Relaxed point defects in Nb5C2 (C2/c)

Each is one defect in a periodic cell, named by the atoms that it adds and removes. Nearby atoms may have rearranged, and its site needn't be the most stable one. Unless it was free, the lattice is the bulk crystal's, which may come from another functional.

Cu in place of one Nb atom (C24CuNb59), relaxed in r2SCAN:
84
Lattice="3.4342 0 -10.9023 8.6593 -8.2162 -5.4635 -8.6593 -8.2162 5.4635" pbc="T T T"
Nb 6.817 -10.43 -12.788
Nb 6.838 -4.969 -12.802
C 8.802 -9.591 -12.492
C 5.879 -6.849 -12.064
C 5.89 -12.324 -12.042
Nb 7.864 -7.693 -11.77
Nb 5.003 -3.256 -11.361
Nb 4.987 -14.209 -11.338
Nb 4.994 -8.746 -11.349
Nb 5.953 -11.474 -10.062
Nb 5.955 -5.991 -10.076
C 7.928 -6.842 -9.767
Nb 3.001 -15.9 -9.607
Nb 3.001 -10.396 -9.519
Nb 3.013 -4.92 -9.549
C 5.026 -9.581 -9.332
C 5.021 -4.09 -9.336
Nb 7.011 -8.73 -9.029
Nb 4.05 -13.193 -8.555
Nb 4.133 -7.69 -8.617
Nb 4.128 -2.198 -8.619
Nb 1.139 -14.266 -7.725
Nb 1.008 -8.736 -7.737
Nb 1.019 -3.268 -7.736
Nb 5.113 -10.428 -7.351
Nb -1.837 -7.709 -7.311
Nb 5.092 -4.953 -7.345
C 0.174 -12.372 -7.015
C 7.073 -9.594 -7.037
C 0.129 -6.847 -7.02
Nb 2.182 -11.549 -6.814
Nb 2.146 -6.037 -6.807
Nb 2.128 -0.515 -6.809
C 4.141 -12.41 -6.558
C -2.767 -9.588 -6.6
C 4.161 -6.854 -6.604
Nb -0.786 -10.448 -6.281
Nb 6.134 -7.704 -6.301
Nb -0.797 -4.956 -6.272
Nb 3.275 -8.768 -5.911
Nb 3.276 -3.23 -5.892
Cu 3.321 -14.185 -5.794
Nb 0.156 -13.161 -4.987
Nb 0.161 -7.68 -5
Nb 0.17 -2.204 -5.011
Nb 4.218 -11.494 -4.622
Nb -2.701 -8.729 -4.609
Nb 4.235 -5.992 -4.627
C -0.725 -9.578 -4.3
C 6.208 -6.83 -4.304
C -0.728 -4.092 -4.284
Nb 1.336 -15.812 -4.165
Nb 1.293 -10.387 -4.085
Nb 1.296 -4.897 -4.081
C 3.315 -9.586 -3.886
C -3.66 -6.829 -3.872
C 3.323 -4.09 -3.881
Nb -1.662 -11.471 -3.562
Nb 5.281 -8.733 -3.578
Nb -1.672 -5.991 -3.546
Nb 2.414 -7.688 -3.177
Nb 2.43 -2.193 -3.183
Nb 2.425 -13.179 -3.139
Nb -0.689 -14.234 -2.28
Nb -0.704 -8.74 -2.286
Nb -0.695 -3.269 -2.268
Nb -3.595 -7.672 -1.902
C -1.587 -12.327 -1.579
C -1.604 -6.867 -1.564
Nb 0.437 -11.52 -1.376
Nb 0.423 -6.041 -1.363
Nb 0.429 -0.562 -1.373
C -4.507 -9.548 -1.131
Nb -2.527 -10.418 -0.839
Nb -2.525 -4.979 -0.809
Nb -1.55 -13.17 0.428
Nb -1.553 -7.689 0.448
Nb -1.566 -2.23 0.438
Nb -4.418 -8.695 0.847
C -2.455 -9.576 1.156
C -2.459 -4.11 1.166
C -5.347 -6.793 1.56
Nb -3.358 -11.478 1.907
Nb -3.392 -5.993 1.906

Cu in place of one C atom (C23CuNb60), relaxed in r2SCAN:
84
Lattice="3.4342 0 -10.9023 8.6593 -8.2162 -5.4635 -8.6593 -8.2162 5.4635" pbc="T T T"
Nb 6.815 -10.461 -12.756
Nb 6.816 -4.969 -12.802
C 8.804 -9.617 -12.479
C 5.903 -6.876 -12.077
C 5.874 -12.354 -12.039
Nb 7.86 -7.721 -11.763
Nb 4.888 -14.261 -11.693
Nb 4.997 -3.268 -11.358
Nb 5.02 -8.766 -11.337
Nb 5.953 -6 -10.087
Nb 5.914 -11.58 -10.017
C 7.925 -6.886 -9.801
Nb 3.02 -10.326 -9.562
Nb 3.005 -4.929 -9.552
Nb 2.986 -15.956 -9.546
C 5.008 -4.098 -9.353
C 5.044 -9.598 -9.329
Nb 7.004 -8.768 -9.029
Nb 4.127 -2.191 -8.657
Nb 4.147 -7.672 -8.624
Nb 3.513 -12.785 -8.491
Nb 1.047 -14.242 -7.732
Nb 1.032 -8.752 -7.736
Nb 1.023 -3.291 -7.732
Nb -1.819 -7.721 -7.363
Nb 5.077 -4.974 -7.375
Nb 5.072 -10.415 -7.321
C 0.146 -6.849 -7.053
C 0.135 -12.356 -6.979
C 7.069 -9.608 -7.035
Nb 2.15 -6.031 -6.817
Nb 2.145 -0.584 -6.809
Nb 2.089 -11.457 -6.601
C -2.77 -9.585 -6.581
C 4.167 -6.864 -6.61
C 4.132 -12.301 -6.539
Nb -0.813 -10.451 -6.28
Nb 6.144 -7.725 -6.296
Nb -0.804 -4.996 -6.273
Nb 3.295 -14.243 -5.9
Nb 3.274 -8.719 -5.851
Nb 3.299 -3.272 -5.888
Nb 0.197 -7.755 -5.082
Nb 0.141 -13.192 -4.999
Nb 0.162 -2.23 -4.989
Nb 4.259 -11.457 -4.568
Nb -2.689 -8.734 -4.593
Nb 4.254 -6.001 -4.622
C -0.727 -9.582 -4.3
C 6.223 -6.874 -4.295
C -0.705 -4.102 -4.292
Nb 1.289 -15.866 -4.067
Nb 1.356 -4.884 -4.106
Nb 1.29 -10.405 -4.041
C 3.37 -4.077 -3.874
C 3.302 -9.574 -3.834
Cu -3.638 -6.181 -3.838
Nb -1.681 -11.471 -3.593
Nb 5.283 -8.747 -3.563
Nb -1.291 -6.025 -3.465
Nb 2.427 -13.163 -3.194
Nb 2.383 -7.669 -3.194
Nb 2.433 -2.209 -3.171
Nb -0.786 -14.221 -2.373
Nb -0.674 -8.769 -2.268
Nb -0.687 -3.257 -2.26
Nb -3.547 -7.771 -1.819
C -1.605 -12.306 -1.634
C -1.565 -6.894 -1.533
Nb 0.412 -11.532 -1.387
Nb 0.462 -6.039 -1.274
Nb 0.446 -0.561 -1.349
C -4.491 -9.62 -1.151
Nb -2.548 -4.975 -0.901
Nb -2.525 -10.467 -0.825
Nb -1.623 -13.242 0.311
Nb -1.539 -7.709 0.449
Nb -1.566 -2.232 0.441
Nb -4.413 -8.759 0.844
C -2.433 -4.132 1.116
C -2.455 -9.595 1.163
C -5.333 -6.842 1.559
Nb -3.284 -11.516 1.927
Nb -3.358 -6.008 1.871

One C vacancy (C23Nb60), relaxed in r2SCAN:
83
Lattice="3.4342 0 -10.9023 8.6593 -8.2162 -5.4635 -8.6593 -8.2162 5.4635" pbc="T T T"
Nb 6.803 -10.443 -12.793
Nb 6.805 -4.962 -12.799
C 8.776 -9.601 -12.488
C 5.865 -6.852 -12.064
C 5.871 -12.357 -12.041
Nb 7.847 -7.707 -11.747
Nb 4.97 -8.736 -11.348
Nb 4.99 -3.268 -11.342
Nb 4.976 -14.193 -11.23
Nb 5.962 -11.45 -10.07
Nb 5.948 -5.998 -10.077
C 7.922 -6.833 -9.75
Nb 3.048 -15.853 -9.564
Nb 2.997 -4.926 -9.562
Nb 3.005 -10.382 -9.542
C 5.025 -9.561 -9.327
C 5.018 -4.106 -9.331
Nb 6.998 -8.723 -9.007
Nb 4.118 -13.1 -8.644
Nb 4.115 -7.682 -8.624
Nb 4.115 -2.218 -8.629
Nb 1.017 -14.225 -7.716
Nb 1.025 -8.736 -7.744
Nb 1.014 -3.273 -7.743
Nb 5.102 -4.97 -7.351
Nb 5.093 -10.429 -7.339
Nb -1.851 -7.681 -7.317
C 0.126 -12.335 -7.025
C 7.076 -9.596 -7.029
C 0.132 -6.85 -7.019
Nb 2.138 -11.51 -6.819
Nb 2.151 -6.031 -6.805
Nb 2.122 -0.577 -6.807
C 4.15 -12.33 -6.615
C -2.776 -9.577 -6.58
C 4.173 -6.857 -6.606
Nb -0.799 -10.442 -6.287
Nb 6.159 -7.701 -6.275
Nb -0.791 -4.956 -6.288
Nb 3.27 -14.215 -5.882
Nb 3.278 -8.735 -5.888
Nb 3.272 -3.26 -5.899
Nb 0.162 -13.175 -5.014
Nb 0.163 -7.69 -5.011
Nb 0.154 -2.218 -5.004
Nb 4.229 -11.476 -4.619
Nb -2.698 -8.781 -4.593
Nb 4.25 -5.991 -4.614
C -0.726 -9.583 -4.3
C 6.238 -6.844 -4.286
C -0.725 -4.097 -4.293
Nb 1.282 -15.879 -4.105
Nb 1.287 -10.401 -4.088
Nb 1.299 -4.918 -4.095
C 3.304 -9.583 -3.88
C 3.307 -4.094 -3.882
Nb -1.654 -11.484 -3.556
Nb 5.283 -8.733 -3.573
Nb -1.649 -5.97 -3.605
Nb 2.396 -13.172 -3.157
Nb 2.418 -7.689 -3.175
Nb 2.41 -2.206 -3.154
Nb -0.657 -14.235 -2.251
Nb -0.72 -8.736 -2.299
Nb -0.693 -3.264 -2.275
Nb -3.623 -7.731 -1.894
C -1.588 -12.34 -1.57
C -1.638 -6.856 -1.626
Nb 0.397 -6.038 -1.388
Nb 0.424 -11.518 -1.345
Nb 0.434 -0.549 -1.332
C -4.506 -9.588 -1.15
Nb -2.543 -4.974 -0.866
Nb -2.532 -10.439 -0.84
Nb -1.56 -13.161 0.445
Nb -1.587 -7.693 0.389
Nb -1.567 -2.222 0.445
Nb -4.431 -8.732 0.846
C -2.452 -9.577 1.144
C -2.453 -4.113 1.14
C -5.362 -6.84 1.59
Nb -3.384 -11.468 1.893
Nb -3.38 -5.998 1.891
